Relaxed surfaces of Ca2Zn8Cu3Al6 (R-3m)

Miller indices refer to the conventional cell with roughly a = 9.0 Å, c = 13.0 Å. A slab's termination, or an adsorbate's site, needn't be the most stable one. Unless it was free, the lattice is the bulk crystal's, which may come from another functional.

A (0001) slab (18 Al, 6 Ca, 9 Cu and 24 Zn atoms), relaxed in r2SCAN with the first 19 atoms held:
57
Lattice="8.9503 0 0 -4.4751 7.7512 0 0 0 26.7963" pbc="T T F"
Zn 0 5.167 11.833
Al 2.292 1.323 12.499
Al 6.658 1.323 12.499
Al 4.475 5.104 12.499
Cu 4.475 0 12.678
Cu -2.238 3.876 12.678
Cu 2.238 3.876 12.678
Al 0 2.647 12.857
Al -2.183 6.428 12.857
Al 2.183 6.428 12.857
Zn 4.475 2.584 13.522
Ca 0 0 14.715
Zn 3.174 0.33 14.839
Zn 5.776 0.33 14.839
Zn 1.873 2.584 14.839
Zn 7.077 2.584 14.839
Zn 3.174 4.837 14.839
Zn 5.776 4.837 14.839
Ca 0 5.167 14.963
Zn 0 0 7.758
Zn 0 5.167 8.115
Al -2.209 3.892 8.188
Al 2.209 3.892 8.188
Al 0 7.718 8.188
Al 2.167 1.251 8.381
Al 6.784 1.251 8.381
Cu 0 2.551 8.37
Al 4.475 5.249 8.381
Cu -2.266 6.475 8.37
Cu 2.266 6.475 8.37
Ca 4.475 2.584 10.324
Zn -1.32 2.892 10.51
Zn 1.32 2.892 10.51
Zn -2.631 5.162 10.51
Zn 2.631 5.162 10.51
Zn -1.311 7.448 10.51
Zn 1.311 7.448 10.51
Ca 0 0 10.699
Zn 4.475 2.584 16.198
Al 0 2.536 16.847
Al -2.279 6.483 16.847
Al 2.279 6.483 16.847
Cu 2.219 1.281 16.952
Cu 6.732 1.281 16.952
Cu 4.475 5.189 16.952
Al 4.475 0.08 17.271
Al 2.307 3.836 17.271
Al 6.643 3.836 17.271
Zn 0 0 17.882
Ca 0 5.167 19.136
Zn 2.534 0.009 19.235
Zn 6.416 0.009 19.235
Zn 1.275 2.19 19.235
Zn 7.676 2.19 19.235
Zn 3.215 5.552 19.235
Zn 5.735 5.552 19.235
Ca 4.475 2.584 19.372

A (10-11) slab (24 Al, 8 Ca, 12 Cu and 32 Zn atoms), relaxed in r2SCAN:
76
Lattice="6.7372 0 0 1.5842 13.381 0 0 0 28.3268" pbc="T T F"
Cu 1.143 7.003 7.894
Al 5.17 1.469 8.504
Al 2.077 4.894 8.511
Ca 5.537 4.897 8.506
Al 5.913 8.199 8.499
Ca 6.292 11.6 8.505
Al 2.877 11.67 8.485
Zn 1.668 9.257 8.732
Zn 2.581 0.529 8.813
Zn 3.396 7.255 8.798
Zn 0.826 2.442 8.862
Al 3.294 2.917 9.772
Al 4.114 9.652 9.797
Zn 8.289 13.35 10.122
Zn 7.451 6.618 10.315
Zn 5.819 2.677 10.826
Zn 3.33 5.487 10.808
Cu 4.965 7.457 10.848
Zn 6.646 9.357 10.797
Cu 2.035 10.767 10.826
Zn 4.14 12.164 10.818
Cu 4.2 0.755 10.859
Cu 1.252 4.06 10.875
Zn 2.488 8.213 11.446
Zn 1.695 1.493 11.455
Al 5.838 5.193 11.804
Al 6.661 11.9 11.773
Zn 5.803 0.914 12.79
Zn 1.594 5.645 12.809
Zn 6.582 7.617 12.8
Zn 2.39 12.339 12.783
Al 7.114 3.235 13.109
Ca 3.667 3.256 13.116
Al 4.053 6.697 13.104
Al 1.177 9.942 13.094
Ca 4.468 9.96 13.127
Al 4.853 13.369 13.101
Cu 1.191 1.049 14.156
Cu 1.978 7.753 14.171
Al 5.853 2.106 15.222
Ca 6.238 5.546 15.211
Al 2.792 5.567 15.217
Al 6.637 8.814 15.226
Al 3.576 12.241 15.232
Ca 7.022 12.223 15.199
Zn 3.324 1.185 15.527
Zn 1.575 3.157 15.518
Zn 4.103 7.888 15.536
Zn 2.363 9.844 15.544
Al 4.068 3.609 16.523
Al 4.829 10.283 16.554
Zn 0.681 0.589 16.881
Zn 1.474 7.31 16.872
Cu 4.94 1.345 17.479
Zn 6.576 3.315 17.519
Cu 1.917 4.743 17.452
Zn 4.086 6.125 17.501
Cu 5.706 8.047 17.468
Zn 7.35 10.019 17.509
Cu 2.718 11.416 17.501
Zn 4.844 12.826 17.529
Zn 2.455 2.184 18.012
Zn 3.201 8.833 18.205
Al 7.376 12.531 18.53
Al 6.612 5.885 18.555
Zn 6.509 1.547 19.529
Zn 2.343 6.361 19.464
Zn 7.324 8.273 19.514
Zn 3.085 12.926 19.595
Al 3.993 0.603 19.828
Al 1.091 3.908 19.816
Ca 4.369 3.905 19.821
Al 4.735 7.333 19.823
Al 1.876 10.513 19.841
Ca 5.198 10.583 19.822
Cu 2.025 1.799 20.433

A (11-20) slab (18 Al, 6 Ca, 9 Cu and 24 Zn atoms), relaxed in r2SCAN with the first 19 atoms held:
57
Lattice="6.7372 0 0 1.5842 9.9471 0 0 0 27.1443" pbc="T T F"
Zn 2.521 3.528 11.985
Zn 5.801 6.42 11.985
Zn 0 0 12.557
Cu 0.396 2.487 12.922
Al 5.061 3.987 12.867
Al 3.261 5.96 12.867
Cu 1.188 7.46 12.922
Al 2.469 0.986 12.976
Al 5.853 8.961 12.976
Zn 0.792 4.974 13.286
Zn 5.009 1.446 13.858
Zn 3.313 8.501 13.858
Cu 3.369 0 15.159
Zn 0.845 1.01 15.159
Ca 2.854 3.411 15.159
Al 6.306 3.413 15.159
Al 2.016 6.534 15.159
Ca 5.468 6.536 15.159
Zn 7.477 8.937 15.159
Zn 4.85 1.591 7.805
Zn 3.471 8.356 7.805
Al 2.378 0.933 8.264
Zn 0.792 4.974 8.295
Al 5.944 9.014 8.264
Al 5.139 4.045 8.45
Al 3.183 5.902 8.45
Zn 0 0 8.612
Cu 7.05 2.49 8.571
Cu 1.271 7.457 8.571
Zn 2.633 3.416 9.145
Zn 5.688 6.531 9.145
Cu 4.161 4.974 10.64
Al 1.235 1.554 10.667
Al 7.086 8.393 10.667
Ca 4.657 1.559 10.757
Zn 6.661 3.958 10.755
Zn 1.66 5.989 10.755
Ca 3.664 8.388 10.757
Zn 4.998 1.432 16.482
Zn 3.324 8.515 16.482
Zn 0.792 4.974 16.987
Cu 0.423 2.469 17.321
Cu 7.898 7.478 17.321
Al 2.457 1.001 17.417
Al 5.014 3.942 17.449
Al 3.307 6.005 17.449
Al 5.865 8.946 17.417
Zn 0 0 17.886
Zn 2.438 3.564 18.512
Zn 5.884 6.383 18.512
Zn 6.657 3.971 19.516
Cu 4.161 4.974 19.521
Zn 1.664 5.976 19.516
Al 1.18 1.622 19.744
Ca 4.66 1.556 19.696
Al 7.142 8.325 19.744
Ca 3.662 8.391 19.696

A (01-12) slab (18 Al, 6 Ca, 9 Cu and 24 Zn atoms), relaxed in r2SCAN with the first 19 atoms held:
57
Lattice="6.7372 0 0 0 8.9503 0 0 0 28.9541" pbc="T T F"
Cu 1.784 0 12.484
Zn 5.153 2.602 12.484
Zn 5.153 6.348 12.484
Zn 4.308 0 13.493
Al 2.684 2.183 13.47
Al 2.684 6.767 13.47
Zn 0.144 1.301 13.93
Zn 0.144 7.649 13.93
Ca 0.477 4.475 14.046
Al 3.929 4.475 14.044
Cu 4.757 2.238 14.97
Cu 4.757 6.713 14.97
Ca 2.299 0 15.894
Al 5.585 0 15.896
Zn 2.632 3.174 16.011
Zn 2.632 5.776 16.011
Zn 5.206 4.475 16.447
Al 0.092 2.292 16.471
Al 0.092 6.658 16.471
Zn 5.804 1.972 7.578
Zn 5.804 6.978 7.578
Cu 2.787 4.475 7.939
Al 3.392 2.275 8.496
Zn 5.211 4.475 8.451
Al 3.392 6.676 8.496
Zn 0.905 3.152 8.769
Zn 0.905 5.798 8.769
Al 4.624 0 8.855
Ca 1.183 0 8.993
Cu 5.531 2.239 10.072
Cu 5.531 6.711 10.072
Ca 3.11 4.475 10.937
Al 6.422 4.475 10.873
Zn 3.419 1.298 11.004
Zn 3.419 7.653 11.004
Zn 5.966 0 11.395
Al 0.896 2.167 11.445
Al 0.896 6.783 11.445
Cu 1.004 4.475 17.423
Zn 4.343 1.855 17.468
Zn 4.343 7.095 17.468
Al 1.901 2.34 18.499
Al 1.901 6.61 18.499
Zn 3.564 4.475 18.554
Ca 6.417 0 18.931
Zn 6.089 3.18 18.883
Zn 6.089 5.771 18.883
Al 3.076 0 19.01
Cu 3.996 2.259 20.047
Cu 3.996 6.691 20.047
Ca 1.553 4.475 20.947
Zn 1.818 1.297 21.002
Al 5.002 4.475 20.96
Zn 1.818 7.653 21.002
Zn 4.395 0 21.232
Al 6.125 2.07 21.373
Al 6.125 6.881 21.373
